Relaxed structures from a DFT study of a free-standing 0.41 nm thick (11-20) film of Os (P63/mmc); 3 atomic layers

They can include metastable forms, forms that only their symmetry keeps from distorting, and reference structures, such as a clean host or a free molecule. Many lattices were held, and may come from another functional.

A film (6 Os atoms), relaxed in PBEsol:
6
Lattice="4.3192 0 0 0 4.7467 0 0 0 17.7" pbc="T T F"
Os 1.08 0.613 7.618
Os 3.239 4.134 7.618
Os 3.239 1.759 8.85
Os 1.08 2.988 8.85
Os 1.08 0.613 10.082
Os 3.239 4.134 10.082

A film (6 Os atoms), relaxed in r2SCAN:
6
Lattice="4.3192 0 0 0 4.7467 0 0 0 17.7" pbc="T T F"
Os 1.08 0.618 7.602
Os 3.239 4.128 7.602
Os 3.239 1.745 8.85
Os 1.08 3.002 8.85
Os 1.08 0.618 10.098
Os 3.239 4.128 10.098
